Relaxed surfaces of SrLaCuSe3 (Pnma)

Miller indices refer to the conventional cell with roughly a = 8.5 Å, b = 4.2 Å, c = 16.7 Å. A slab's termination, or an adsorbate's site, needn't be the most stable one. Unless it was free, the lattice is the bulk crystal's, which may come from another functional.

A (210) slab (16 Cu, 16 La, 48 Se and 16 Sr atoms), relaxed in r2SCAN+rVV10:
96
Lattice="12.0161 0 0 0 16.5115 0 0 0 27.6678" pbc="T T F"
Se 9.056 3.387 8.057
Se 3.048 4.869 8.057
Sr 5.982 3.714 8.278
Sr 11.99 4.542 8.278
Cu 2.802 2.537 8.397
Cu 8.81 5.719 8.397
Se 0.661 1.553 8.536
Se 6.669 6.703 8.536
La 9.915 0.602 8.933
La 3.907 7.654 8.933
Se 4.517 1.148 9.179
Se 10.525 7.108 9.179
Se 1.51 9.267 9.261
Se 7.518 15.5 9.261
La 8.323 8.827 10.099
La 2.315 15.94 10.099
Se 5.391 9.91 10.151
Se 11.399 14.857 10.151
Se 8.789 11.815 10.278
Se 2.781 12.952 10.278
Sr 11.925 11.775 10.505
Sr 5.917 12.992 10.505
Cu 3.063 10.5 10.652
Cu 9.071 14.267 10.652
Cu 0.048 2.196 10.837
Cu 6.056 6.06 10.837
Sr 3.174 3.616 11.193
Sr 9.182 4.64 11.193
Se 6.27 3.657 11.294
Se 0.262 4.599 11.294
La 6.774 0.682 11.579
Se 9.751 1.618 11.637
Se 3.743 6.638 11.637
La 0.766 7.574 11.579
Se 10.5 9.283 12.293
Se 4.492 15.485 12.293
Se 1.533 1.081 12.403
Se 7.542 7.175 12.403
La 5.216 9.006 13.025
La 11.224 15.761 13.025
Se 2.321 9.874 13.07
Se 8.329 14.893 13.07
Sr 8.852 11.794 13.445
Se 5.746 11.939 13.398
Se 11.754 12.828 13.398
Sr 2.844 12.973 13.445
Cu 0.06 10.429 13.747
Cu 6.068 14.339 13.747
Cu 8.966 2.173 13.921
Cu 2.958 6.083 13.921
Sr 0.174 3.538 14.223
Sr 6.182 4.718 14.223
Se 3.28 3.683 14.27
Se 9.288 4.573 14.27
La 3.81 0.751 14.643
Se 6.705 1.618 14.598
Se 0.697 6.637 14.598
La 9.818 7.505 14.643
Se 7.492 9.337 15.265
Se 1.484 15.431 15.265
Se 10.542 1.027 15.375
Se 4.534 7.229 15.375
Se 11.291 9.874 16.031
Se 5.283 14.894 16.031
La 2.251 8.937 16.088
La 8.26 15.83 16.088
Se 2.756 11.913 16.374
Se 8.764 12.854 16.374
Sr 5.852 11.872 16.475
Sr 11.86 12.896 16.475
Cu 8.978 10.451 16.831
Cu 2.97 14.316 16.831
Cu 5.963 2.244 17.015
Cu 11.971 6.012 17.015
Sr 9.117 3.52 17.163
Sr 3.109 4.736 17.163
Se 0.237 3.559 17.39
Se 6.245 4.697 17.39
Se 3.635 1.654 17.517
Se 9.643 6.602 17.517
La 0.703 0.572 17.569
La 6.711 7.684 17.569
Se 7.516 1.012 18.407
Se 1.508 7.244 18.407
Se 4.509 9.403 18.488
Se 10.517 15.364 18.488
La 11.127 8.858 18.735
La 5.119 15.91 18.735
Se 8.365 9.809 19.132
Se 2.357 14.959 19.132
Cu 6.224 10.793 19.27
Cu 0.216 13.974 19.27
Sr 3.044 11.969 19.39
Sr 9.052 12.798 19.39
Se 11.986 11.643 19.61
Se 5.978 13.125 19.61

A (001) slab (4 Cu, 4 La, 12 Se and 4 Sr atoms), relaxed in r2SCAN+rVV10 with the first 9 atoms held:
24
Lattice="4.2582 0 0 0 8.4769 0 0 0 30.8261" pbc="T T F"
La 1.065 2.185 13.229
Se 1.065 7.444 13.603
Se 3.194 4.184 14.165
Cu 1.065 5.29 14.75
Sr 3.194 7.699 16.076
Se 1.065 1.508 16.172
Se 1.065 5.746 17.168
Sr 3.194 3.46 17.264
Cu 1.065 1.051 18.589
Se 3.194 2.755 7.829
Sr 1.065 4.907 8.07
Se 3.194 6.989 8.78
Sr 1.065 0.823 9.01
Cu 3.194 3.187 10.226
Se 1.065 4.294 10.991
Se 3.194 1.052 11.448
La 3.194 6.336 11.812
Se 3.194 8.425 19.214
Se 1.065 3.233 19.678
La 1.065 6.352 20.204
La 3.194 2.114 21.376
Se 3.194 5.259 21.971
Se 1.065 0.25 22.531
Cu 3.194 7.58 22.47

A (101) slab (8 Cu, 8 La, 24 Se and 8 Sr atoms), relaxed in r2SCAN+rVV10:
48
Lattice="4.2582 0 0 0 18.5604 0 0 0 32.5656" pbc="T T F"
Sr 1.065 17.879 8.365
Se 3.194 1.279 8.948
Se 3.194 15.838 9.219
Se 3.194 5.056 10.103
Cu 3.194 17.984 10.607
Sr 1.065 2.616 10.831
La 1.065 6.977 10.845
La 1.065 14.99 11.218
Se 1.065 12.208 11.617
Se 3.194 8.849 11.717
Se 1.065 18.074 11.832
Cu 1.065 9.921 12.339
Cu 3.194 4.909 12.532
Se 3.194 2.563 13.18
Se 3.194 15.217 13.341
Se 1.065 5.892 13.471
Sr 3.194 12.105 13.821
La 3.194 18.223 14.042
Cu 1.065 15.147 14.558
La 3.194 7.73 14.752
Se 1.065 9.794 14.84
Sr 1.065 3.468 15.366
Se 1.065 17.175 15.891
Se 1.065 13.179 15.964
Se 3.194 5.382 16.601
Se 3.194 1.386 16.675
Sr 3.194 15.092 17.2
Se 3.194 8.767 17.725
La 1.065 10.83 17.813
Cu 3.194 3.413 18.007
La 1.065 0.338 18.523
Sr 1.065 6.456 18.745
Se 3.194 12.668 19.094
Se 1.065 3.344 19.225
Se 1.065 15.998 19.385
Cu 1.065 13.651 20.034
Cu 3.194 8.639 20.227
Se 3.194 0.487 20.733
Se 1.065 9.711 20.849
Se 3.194 6.352 20.948
La 3.194 3.57 21.348
La 3.194 11.583 21.72
Sr 3.194 15.945 21.734
Cu 1.065 0.577 21.958
Se 1.065 13.505 22.463
Se 1.065 2.722 23.346
Se 1.065 17.281 23.617
Sr 3.194 0.682 24.2

A (311) slab (20 Cu, 20 La, 60 Se and 20 Sr atoms), relaxed in r2SCAN+rVV10:
120
Lattice="15.3312 0 0 3.548 16.6786 0 0 0 29.3282" pbc="T T F"
Se 4.665 5.656 7.854
Sr 7.403 4.636 8.26
Se 10.416 4.209 8.635
Se 12.066 16.65 8.904
La 5.086 8.229 9.038
Se 7.941 7.408 9.212
Se 2.64 9.92 9.198
La 11.006 1.338 9.265
Cu 10.086 6.45 9.309
Se 13.805 2.142 9.565
Sr 13.197 5.187 9.588
Cu 15.909 3.094 10.001
Se 16.174 5.444 10.11
Sr 3.718 4.233 10.382
Se 15.649 15.376 10.376
Se 11.612 7.676 10.567
Sr 16.37 12.264 10.574
Cu 13.265 15.495 10.613
Cu 4.104 11.098 10.667
Se 2.101 1.55 10.871
Se 6.351 10.339 10.877
Se 3.755 13.478 10.972
Se 6.821 3.843 11.095
La 18.656 16.492 11.09
Cu 6.832 6.34 11.168
Se 8.49 15.947 11.242
La 16.932 8.111 11.304
La 9.211 9.233 11.315
Se 14.462 9.791 11.444
La 7.399 0.82 11.458
Se 4.429 6.989 11.603
Cu 12.742 2.458 11.763
Sr 6.77 13.339 11.79
Sr 9.767 4.86 11.868
Se 9.595 12.133 12.028
Se 10.318 1.833 12.053
Se 12.805 4.769 12.559
Cu 9.78 14.52 12.692
Se 12.188 15.034 12.718
Sr 15.732 3.802 12.914
Sr 12.535 11.925 12.88
Se 7.955 7.244 13.127
La 13.293 7.648 13.31
Se 2.722 10.062 13.306
Se 13.875 1.103 13.416
Cu 15.656 10.479 13.432
Se 15.444 12.959 13.394
La 15.041 15.923 13.352
Se 3.419 3.699 13.538
Cu 3.189 6.117 13.545
La 5.572 9.116 13.542
La 3.852 0.702 13.561
Se 4.998 15.656 13.602
Se 16.178 6.711 13.901
Se 10.901 9.296 13.902
Sr 3.175 13.057 14.116
Cu 9.062 2.079 14.189
Sr 6.272 4.621 14.176
Se 6.707 1.514 14.359
Se 6.027 11.943 14.437
Se 9.304 4.403 14.891
Se 8.625 14.832 14.97
Cu 6.269 14.267 15.14
Sr 12.156 3.289 15.213
Sr 9.059 11.725 15.152
Se 4.43 7.05 15.426
Se 14.484 9.635 15.428
Se 10.333 0.69 15.726
La 9.759 7.23 15.786
Cu 12.142 10.229 15.783
Se 11.912 12.647 15.79
La 11.48 15.645 15.767
Se 15.218 3.388 15.934
Cu 15.007 5.867 15.896
Se 16.788 15.243 15.912
La 0.29 0.423 15.976
Se 12.609 6.284 16.022
La 2.038 8.698 16.019
Se 7.376 9.103 16.201
Sr 2.797 4.421 16.449
Sr 14.93 12.544 16.414
Se 3.143 1.312 16.61
Cu 5.551 1.827 16.636
Se 2.526 11.577 16.769
Se 5.737 4.213 17.3
Se 5.013 14.513 17.276
Sr 8.561 3.007 17.538
Sr 5.564 11.486 17.46
Cu 17.92 13.888 17.565
Se 10.902 9.358 17.725
Se 16.2 6.555 17.884
La 7.932 15.527 17.87
La 6.12 7.113 18.013
La 13.73 8.235 18.024
Se 6.841 0.399 18.086
Cu 8.499 10.006 18.16
Se 8.51 12.504 18.233
La 15.554 16.533 18.238
Se 11.576 2.869 18.356
Se 8.98 6.007 18.451
Se 13.23 14.796 18.457
Cu 2.066 0.851 18.715
Cu 11.227 5.248 18.661
Sr 14.292 4.082 18.755
Se 3.719 8.67 18.761
Sr 11.613 12.113 18.946
Se 15.013 0.971 18.952
Se 14.488 10.902 19.218
Cu 14.753 13.252 19.327
Sr 17.465 11.159 19.74
Se 16.857 14.204 19.763
Cu 5.245 9.896 20.019
Se 12.691 6.427 20.13
Se 7.39 8.938 20.116
La 4.326 15.008 20.063
La 10.245 8.117 20.29
Se 6.813 16.375 20.425
Se 4.915 12.138 20.693
Sr 7.928 11.71 21.068
Se 10.666 10.691 21.474

A (213) slab (16 Cu, 16 La, 48 Se and 16 Sr atoms), relaxed in r2SCAN+rVV10:
96
Lattice="12.0161 0 0 -2.9622 18.8108 0 0 0 25.9032" pbc="T T F"
Se 5.712 17.113 7.72
Sr 8.801 16.973 7.929
Se 7.825 13.803 8.086
Se -0.202 18.094 8.138
Se 7.571 2.095 8.477
Cu 9.836 12.546 8.512
Sr 2.979 18.231 8.501
La 9.97 3.621 8.94
Se 9.913 10.213 8.904
La 2.324 13.223 8.943
Cu 9.093 0.289 9.008
Se 11.408 1.033 8.966
Se 0.693 4.643 8.994
Cu 2.891 5.352 9.246
Se -0.429 13.96 9.193
La 2.311 1.957 9.367
Se 4.612 3.802 9.4
Se 9.177 6.463 9.566
La 7.314 11.37 9.621
Se 1.591 10.618 9.722
Sr 6.121 6.458 9.801
Se 3.29 7.528 10.038
Sr 0.119 7.614 10.012
Cu 8.977 14.183 10.19
Sr 5.88 15.574 10.301
Se 2.769 15.67 10.389
Cu 8.954 8.707 10.552
Se 4.689 12.502 10.604
Se 8.793 16.459 10.892
Sr -0.124 16.561 10.958
Se 4.511 0.523 11.122
La 6.813 2.395 11.333
Cu 0.095 4.117 11.336
La -0.668 11.733 11.314
Se 6.727 9.035 11.522
Se 5.355 18.469 11.536
Se 9.786 3.218 11.805
La 3.77 9.878 11.783
La 11.223 0.456 11.9
Cu 3.111 17.623 11.864
Se 8.445 12.581 11.973
Se 1.534 2.349 12.197
Sr 3.185 5.124 12.237
Se 6.303 5.165 12.511
Se 10.487 9.09 12.503
Cu 6.071 12.786 12.629
Sr 9.216 6.137 12.692
Se 0.304 6.068 12.787
Se -0.248 14.182 13.116
Sr 2.856 14.113 13.211
Cu 6.001 7.464 13.275
Se 1.585 11.16 13.4
Se 5.768 15.085 13.392
Sr 8.887 15.126 13.666
Se -1.479 17.901 13.706
Se 3.627 7.669 13.93
La 3.811 0.983 14.003
Cu 8.961 2.627 14.039
La 8.302 10.372 14.12
Se 2.286 17.032 14.098
Se 6.717 1.781 14.368
Se 5.345 11.214 14.382
La 0.724 8.517 14.589
Cu -0.039 16.133 14.567
La 5.259 17.855 14.57
Se 10.523 0.916 14.781
Sr 0.179 3.689 14.945
Se 3.279 3.791 15.011
Se 7.382 7.748 15.299
Cu 3.118 11.543 15.351
Se 9.303 4.58 15.514
Sr 6.191 4.676 15.602
Cu 3.095 6.067 15.713
Sr -0.063 12.636 15.891
Se 8.782 12.722 15.865
Sr 5.951 13.792 16.102
Se 10.481 9.632 16.181
La 4.758 8.88 16.282
Se 2.894 13.787 16.337
Se 7.46 16.448 16.504
La -2.256 18.293 16.536
Se 0.485 6.29 16.71
Cu 9.181 14.898 16.657
Se 3.626 0.407 16.937
Cu 5.941 1.151 16.895
Se -0.637 15.607 16.909
La 9.748 7.027 16.961
Se 2.159 10.037 17
La 2.102 16.629 16.963
Sr 9.093 2.019 17.403
Cu 2.236 7.704 17.392
Se 4.501 18.155 17.426
Se 0.258 2.156 17.765
Se 4.247 6.447 17.817
Sr 3.271 3.277 17.974
Se 6.36 3.137 18.183

A (011) slab (12 Cu, 12 La, 36 Se and 12 Sr atoms), relaxed in r2SCAN+rVV10:
72
Lattice="8.4769 0 0 0 17.0518 0 0 0 28.3065" pbc="T T F"
Sr 7.884 4.737 8.144
Sr 4.831 13.263 8.144
Se 0.178 7.744 8.382
Se 4.061 16.27 8.382
Se 7.455 1.692 8.797
Se 5.26 10.218 8.797
La 2.066 1.217 9.355
La 2.172 9.743 9.355
Se 1.71 4.155 9.823
Se 2.528 12.681 9.823
Cu 5.714 2.815 9.935
Cu 1.559 6.537 9.861
Cu 7.001 11.341 9.935
Cu 2.679 15.063 9.861
Se 5.8 5.186 10.097
Se 6.915 13.712 10.097
La 6.483 8.108 10.615
La 6.232 16.634 10.615
Se 3.304 7.695 10.948
Se 0.934 16.221 10.948
Se 4.184 1.751 11.441
Se 0.054 10.277 11.441
Sr 7.867 3.737 12.023
Sr 4.849 12.263 12.023
Sr 3.524 4.806 12.197
Sr 0.715 13.332 12.197
Se 8.468 6.694 12.688
Se 4.247 15.219 12.688
Se 7.427 0.775 13.218
Se 5.288 9.301 13.218
La 2.201 0.327 13.45
La 2.037 8.853 13.45
Cu 5.31 1.849 13.715
Cu 7.406 10.375 13.715
Se 1.58 3.247 14.078
Se 2.659 11.773 14.078
Se 5.818 4.215 14.229
Se 6.897 12.741 14.229
Cu 1.071 5.613 14.591
Cu 3.167 14.139 14.591
La 6.44 7.135 14.856
La 6.276 15.661 14.856
Se 3.189 6.688 15.089
Se 1.05 15.214 15.089
Se 4.23 0.769 15.619
Se 0.009 9.295 15.619
Sr 7.762 2.656 16.109
Sr 4.953 11.182 16.109
Sr 3.628 3.725 16.283
Sr 0.61 12.251 16.283
Se 8.423 5.712 16.866
Se 4.293 14.238 16.866
Se 5.173 8.294 17.358
Se 7.543 16.819 17.358
La 1.994 7.88 17.691
La 2.245 16.406 17.691
Se 1.562 2.276 18.21
Se 2.677 10.802 18.21
Cu 5.798 0.926 18.446
Cu 1.476 4.647 18.372
Cu 6.918 9.452 18.446
Cu 2.763 13.173 18.372
Se 5.949 3.308 18.484
Se 6.767 11.833 18.484
La 6.305 6.246 18.951
La 6.411 14.772 18.951
Se 3.217 5.771 19.51
Se 1.022 14.296 19.51
Se 8.299 8.245 19.925
Se 4.416 16.771 19.925
Sr 3.646 2.725 20.162
Sr 0.593 11.251 20.162

A (311) slab (20 Cu, 20 La, 60 Se and 20 Sr atoms), relaxed in r2SCAN+rVV10:
120
Lattice="15.3312 0 0 3.548 16.6786 0 0 0 27.3793" pbc="T T F"
Se 10.514 4.228 7.749
Se 12.118 16.588 7.943
Se 7.817 7.369 8.143
La 11.049 1.426 8.272
Cu 9.986 6.475 8.273
La 5.231 8.612 8.344
Se 2.674 9.96 8.267
Se 13.883 2.181 8.62
Sr 13.249 5.214 8.615
Se 13.172 12.645 8.667
Sr 10.64 14.059 8.778
Cu 13.631 14.948 8.839
Cu 0.675 3.079 9.059
Se 16.354 5.407 9.051
Sr 16.096 12.367 9.408
Se 15.844 15.567 9.393
Se 11.552 7.652 9.586
Sr 3.779 4.086 9.724
Se 2.175 1.509 9.937
Se 3.683 13.448 10.037
Cu 6.804 6.289 10.084
Se 6.3 10.495 10.095
La 18.649 16.479 10.14
Se 6.804 3.838 10.165
Cu 3.849 10.98 10.156
Se 8.576 15.945 10.185
La 16.952 8.086 10.325
La 9.17 9.135 10.257
La 7.507 0.96 10.506
Se 14.504 9.621 10.505
Se 4.455 6.969 10.593
Cu 12.82 2.483 10.813
Sr 9.761 4.839 10.774
Se 9.501 12.185 10.923
Sr 6.648 13.462 10.962
Se 10.362 1.834 11.076
Se 12.834 4.792 11.588
Sr 12.585 11.948 11.616
Cu 9.732 14.584 11.847
Se 12.106 15.111 11.825
Sr 15.729 3.792 11.993
Se 7.928 7.225 12.113
Se 2.772 10.063 12.295
La 15.004 15.901 12.303
La 13.286 7.659 12.351
Cu 15.673 10.481 12.428
Se 15.44 12.944 12.371
Se 13.875 1.089 12.479
La 3.866 0.733 12.595
Cu 3.202 6.132 12.617
Se 5.011 15.682 12.649
Se 3.404 3.711 12.709
La 5.596 9.089 12.7
Se 16.175 6.701 12.922
Se 10.874 9.358 12.873
Sr 3.131 13.063 13.132
Cu 9.118 2.09 13.184
Sr 6.292 4.617 13.207
Se 6.746 1.515 13.397
Se 6.001 11.932 13.535
Se 9.33 4.415 13.844
Se 8.585 14.831 13.982
Sr 12.201 3.284 14.248
Sr 9.039 11.73 14.173
Cu 6.213 14.256 14.195
Se 4.457 6.988 14.506
Se 14.487 9.645 14.458
Se 10.32 0.664 14.73
La 9.735 7.258 14.68
Se 11.927 12.635 14.671
Cu 12.13 10.214 14.763
La 11.465 15.613 14.785
Se 16.788 15.257 14.9
Se 15.222 3.402 15.008
Cu 14.99 5.865 14.951
La 2.045 8.687 15.029
La 0.327 0.445 15.076
Se 12.559 6.283 15.084
Se 7.404 9.121 15.266
Sr 14.933 12.554 15.386
Cu 5.599 1.763 15.532
Se 3.225 1.235 15.554
Sr 2.746 4.398 15.763
Se 2.497 11.554 15.791
Se 4.969 14.512 16.303
Sr 8.683 2.884 16.417
Se 5.83 4.161 16.457
Sr 5.571 11.507 16.606
Cu 17.843 13.863 16.566
Se 10.876 9.377 16.786
Se 16.159 6.725 16.874
La 7.824 15.386 16.874
La 6.161 7.212 17.122
La 13.711 8.26 17.054
Se 6.755 0.401 17.194
Cu 11.482 5.366 17.223
Se 8.527 12.508 17.214
La 15.561 16.546 17.239
Se 11.648 2.898 17.342
Se 9.031 5.851 17.285
Cu 8.527 10.057 17.295
Se 13.156 14.837 17.442
Sr 11.553 12.26 17.656
Se 3.779 8.694 17.793
Se 14.818 0.779 17.986
Sr 14.566 3.98 17.971
Se 14.308 10.939 18.328
Cu 14.656 13.267 18.32
Cu 1.7 1.399 18.541
Sr 4.691 2.287 18.601
Se 2.159 3.702 18.713
Sr 17.413 11.132 18.765
Se 16.78 14.165 18.759
La 10.1 7.734 19.035
Se 12.657 6.386 19.112
Cu 5.345 9.871 19.106
La 4.282 14.92 19.107
Se 7.514 8.977 19.236
Se 6.762 16.437 19.436
Se 4.817 12.118 19.63

A (112) slab (12 Cu, 12 La, 36 Se and 12 Sr atoms), relaxed in r2SCAN+rVV10:
72
Lattice="9.4863 0 0 3.8228 18.1809 0 0 0 25.4858" pbc="T T F"
Se 4.69 17.314 7.914
Se 2.514 3.85 8.029
Sr 3.365 6.713 8.166
La 8.216 12.941 8.287
Cu 10.085 5.092 8.611
Cu 5.782 10.902 8.648
Sr 11.678 15.911 8.564
La 0.572 1.761 8.991
Se 7.933 4.227 9.012
Se 11 12.659 9.096
Se 5.395 13.179 9.091
Se 7.993 10.182 9.163
Se 8.674 15.568 9.216
Se 10.27 7.396 9.284
Se 4.211 9.334 9.357
Se 7.146 0.566 9.494
La 5.299 2.912 9.687
Se 3.293 0.863 10.219
Sr 7.359 7.129 10.168
La 11.042 10.065 10.535
Sr 5.949 16.114 10.454
Cu 9.067 17.626 10.489
Se 4.64 5.716 10.648
Cu 3.407 13.214 10.557
Cu 8.048 3.783 11.437
Cu 4.275 8.055 11.431
Se 12.491 15.533 11.374
Sr 1.657 5.343 11.523
La 6.174 11.306 11.493
Se 0.508 2.39 11.92
Sr 9.792 14.208 11.861
La 8.027 0.199 12.362
Se 6.106 2.69 12.549
Se 3.389 11.693 12.523
Se 9.061 11.107 12.624
Se 6.808 13.936 12.706
Se 8.412 5.838 12.779
Se 6.159 8.667 12.862
Se 9.115 17.084 12.937
Se 2.345 8.08 12.963
La 3.37 1.394 13.123
Sr 5.428 5.565 13.625
Se 5.226 17.384 13.566
La 9.047 8.468 13.993
Sr 4.078 14.43 13.963
Cu 7.173 15.991 14.049
Se 2.73 4.241 14.112
Cu 10.946 11.719 14.055
Se 10.581 14.057 14.838
Cu 2.327 6.56 14.929
Cu 6.153 2.148 14.997
Sr 9.271 3.66 15.032
La 4.179 9.709 14.951
Se 8.104 0.73 15.267
Sr 7.862 12.644 15.317
La 9.921 16.862 15.799
Se 4.251 1.027 15.992
Se 11.01 10.44 16.128
Se 4.95 12.378 16.202
Se 6.546 4.206 16.27
Se 7.227 9.591 16.323
Se 9.826 6.595 16.395
Se 4.22 7.114 16.389
Se 7.288 15.547 16.474
La 5.162 18.013 16.495
Cu 9.438 8.871 16.838
Sr 3.543 3.862 16.922
Cu 5.135 14.682 16.875
La 7.004 6.833 17.199
Sr 11.855 13.06 17.32
Se 12.706 15.924 17.457
Se 1.044 2.46 17.572
